Relaxed point defects in MoTiNb2 (F-43m)

Each is one defect in a periodic cell, named by the atoms that it adds and removes. Nearby atoms may have rearranged, and its site needn't be the most stable one. Unless it was free, the lattice is the bulk crystal's, which may come from another functional.

Cu in place of one Ti atom (CuMo16Nb32Ti15), relaxed in r2SCAN:
64
Lattice="-6.4674 6.4674 -6.4674 6.4674 6.4674 -6.4674 6.4674 -6.4674 -6.4674" pbc="T T T"
Nb 3.236 3.236 -16.162
Mo 6.478 3.258 -16.179
Mo 3.258 6.478 -16.179
Ti 4.851 1.631 -14.552
Ti 1.631 4.851 -14.552
Nb 4.869 4.869 -14.57
Nb 1.617 1.617 -14.539
Mo 3.251 3.251 -12.953
Nb 3.2 0.034 -12.901
Mo 6.443 0.011 -12.924
Nb 0.034 3.2 -12.901
Nb 6.461 3.236 -12.937
Mo 0.011 6.443 -12.924
Nb 3.236 6.461 -12.937
Nb 1.617 -1.604 -11.318
Ti 4.851 -1.618 -11.304
Nb -1.604 1.617 -11.318
Cu 1.617 1.617 -11.318
Nb 4.838 1.617 -11.318
Ti 8.084 1.617 -11.318
Nb 1.617 4.838 -11.318
Ti -1.618 4.851 -11.304
Ti 4.851 4.851 -11.332
Ti 1.617 8.084 -11.318
Nb 3.236 -3.227 -9.699
Mo 6.478 -3.244 -9.677
Nb 0.034 0.034 -9.735
Mo 3.251 -0.018 -9.684
Nb 6.461 -0.002 -9.699
Nb -3.227 3.236 -9.699
Nb 3.2 3.2 -9.735
Mo 6.443 3.223 -9.712
Mo -0.018 3.251 -9.684
Mo 3.223 6.443 -9.712
Mo -3.244 6.478 -9.677
Nb -0.002 6.461 -9.699
Nb 6.465 6.465 -9.695
Ti 1.631 -1.618 -8.084
Nb 4.869 -1.635 -8.066
Ti -1.618 1.631 -8.084
Nb 1.617 1.617 -8.097
Ti 4.851 1.603 -8.084
Nb 8.084 1.617 -8.084
Nb 4.833 4.833 -8.102
Ti 8.07 4.85 -8.085
Nb -1.635 4.869 -8.066
Ti 1.603 4.851 -8.084
Nb 1.617 8.084 -8.084
Ti 4.85 8.07 -8.085
Mo 3.258 -3.244 -6.457
Mo 0.011 0.011 -6.492
Nb 3.236 -0.002 -6.474
Nb -0.002 3.236 -6.474
Mo 3.223 3.223 -6.492
Nb 6.465 3.24 -6.47
Mo -3.244 3.258 -6.457
Mo 6.45 6.45 -6.485
Nb 3.24 6.465 -6.47
Nb 1.617 -1.617 -4.851
Nb -1.617 1.617 -4.851
Ti 1.617 1.617 -4.851
Nb 4.851 1.617 -4.851
Ti 4.85 4.85 -4.865
Nb 1.617 4.851 -4.851

Cu in place of one Nb atom (CuMo16Nb31Ti16), relaxed in r2SCAN:
64
Lattice="-6.4674 6.4674 -6.4674 6.4674 6.4674 -6.4674 6.4674 -6.4674 -6.4674" pbc="T T T"
Ti 4.858 4.856 -17.788
Nb 3.237 3.235 -16.166
Mo 6.471 3.236 -16.167
Mo 3.237 6.469 -16.167
Nb 1.637 1.635 -14.52
Ti 4.859 1.614 -14.546
Nb 4.837 4.836 -14.52
Ti 1.616 4.857 -14.546
Mo 0.034 0.032 -12.904
Nb 9.724 0.006 -12.93
Mo 3.237 3.235 -12.908
Nb 6.474 3.216 -12.936
Mo 6.442 6.441 -12.905
Nb 3.218 6.472 -12.935
Nb 0.007 9.723 -12.931
Nb 1.637 -1.585 -11.301
Ti 4.859 -1.61 -11.321
Nb -1.583 1.635 -11.3
Ti 1.647 1.644 -11.291
Nb 4.866 1.608 -11.328
Ti 8.083 1.615 -11.32
Ti 4.831 4.828 -11.291
Nb 8.059 4.836 -11.301
Ti -1.608 4.857 -11.322
Nb 1.61 4.865 -11.328
Ti 1.617 8.081 -11.321
Nb 4.838 8.057 -11.3
Nb 3.237 -3.23 -9.701
Mo 6.471 -3.231 -9.7
Nb 0.001 -0.001 -9.68
Mo 3.237 0.028 -9.7
Nb 6.474 0 -9.72
Nb -3.228 3.235 -9.701
Mo 0.03 3.235 -9.7
Cu 3.238 3.236 -9.699
Mo 6.446 3.236 -9.7
Mo 3.238 6.444 -9.699
Mo -3.23 6.469 -9.7
Nb 0.002 6.472 -9.719
Ti 4.858 -4.852 -8.079
Ti 1.616 -1.61 -8.079
Nb 4.837 -1.584 -8.1
Ti -1.608 1.614 -8.078
Nb 1.61 1.608 -8.071
Ti 4.831 1.644 -8.107
Nb 8.059 1.635 -8.099
Nb -1.583 4.835 -8.1
Ti 1.646 4.829 -8.107
Ti -4.851 4.856 -8.079
Nb 4.866 4.864 -8.071
Nb 1.637 8.057 -8.099
Mo 3.237 -3.232 -6.466
Nb 6.468 -3.212 -6.469
Nb 3.218 0 -6.464
Mo 6.442 0.031 -6.495
Mo -3.23 3.236 -6.467
Nb 0.002 3.216 -6.463
Mo 3.238 3.236 -6.491
Mo 0.033 6.44 -6.496
Nb -3.21 6.466 -6.469
Ti 1.617 1.615 -4.855
Nb 4.838 1.635 -4.878
Nb 1.637 4.836 -4.878
Nb 0.007 0.005 -3.212

Cu in place of one Mo atom (CuMo15Nb32Ti16), relaxed in r2SCAN:
64
Lattice="-6.4674 6.4674 -6.4674 6.4674 6.4674 -6.4674 6.4674 -6.4674 -6.4674" pbc="T T T"
Ti 4.861 4.86 -17.791
Mo 6.488 3.235 -16.166
Nb 3.265 3.264 -16.196
Mo 3.237 6.487 -16.166
Ti 4.854 1.621 -14.553
Nb 1.655 1.653 -14.584
Ti 1.623 4.852 -14.553
Nb 4.871 4.87 -14.572
Nb 8.11 1.601 -14.533
Nb 1.603 8.108 -14.533
Mo 3.238 3.236 -12.951
Cu 0.005 0.003 -12.933
Nb 3.217 0.002 -12.934
Mo 6.472 0.002 -12.934
Nb 9.728 0.003 -12.933
Nb 0.004 3.214 -12.934
Nb 6.472 3.236 -12.933
Mo 0.003 6.47 -12.934
Nb 3.237 6.47 -12.933
Nb 0.005 9.727 -12.933
Nb 1.655 -1.648 -11.283
Ti 4.854 -1.617 -11.314
Nb 8.109 -1.597 -11.334
Ti 1.615 1.613 -11.323
Nb 4.833 1.602 -11.334
Ti 8.091 1.621 -11.315
Nb -1.646 1.653 -11.283
Nb 1.603 4.831 -11.334
Ti -1.616 4.852 -11.315
Ti 4.852 4.851 -11.315
Nb -1.596 8.108 -11.334
Ti 1.623 8.089 -11.314
Nb 3.265 -3.26 -9.672
Mo 6.488 -3.23 -9.701
Nb 0.004 0.002 -9.722
Mo 3.238 -0.015 -9.7
Nb 6.472 0.002 -9.7
Mo -0.013 3.236 -9.699
Nb 3.21 3.209 -9.727
Mo 6.454 3.235 -9.701
Nb -3.259 3.263 -9.673
Mo -3.229 6.486 -9.7
Nb 0.004 6.47 -9.7
Mo 3.236 6.452 -9.701
Ti 4.861 -4.855 -8.076
Ti 1.623 -1.617 -8.084
Nb 4.871 -1.636 -8.066
Ti -1.616 1.621 -8.084
Nb 1.603 1.602 -8.104
Ti 4.852 1.621 -8.085
Nb 4.821 4.819 -8.117
Ti -4.853 4.86 -8.076
Nb -1.634 4.869 -8.066
Ti 1.623 4.851 -8.085
Mo 0.003 0.002 -6.466
Nb 3.237 0.002 -6.466
Nb 0.004 3.235 -6.466
Mo 3.236 3.234 -6.483
Mo 3.237 -3.23 -6.449
Mo -3.229 3.236 -6.449
Nb 1.603 -1.598 -4.828
Nb -1.596 1.601 -4.828
Ti 1.623 1.621 -4.847
Nb 0.005 0.003 -3.209
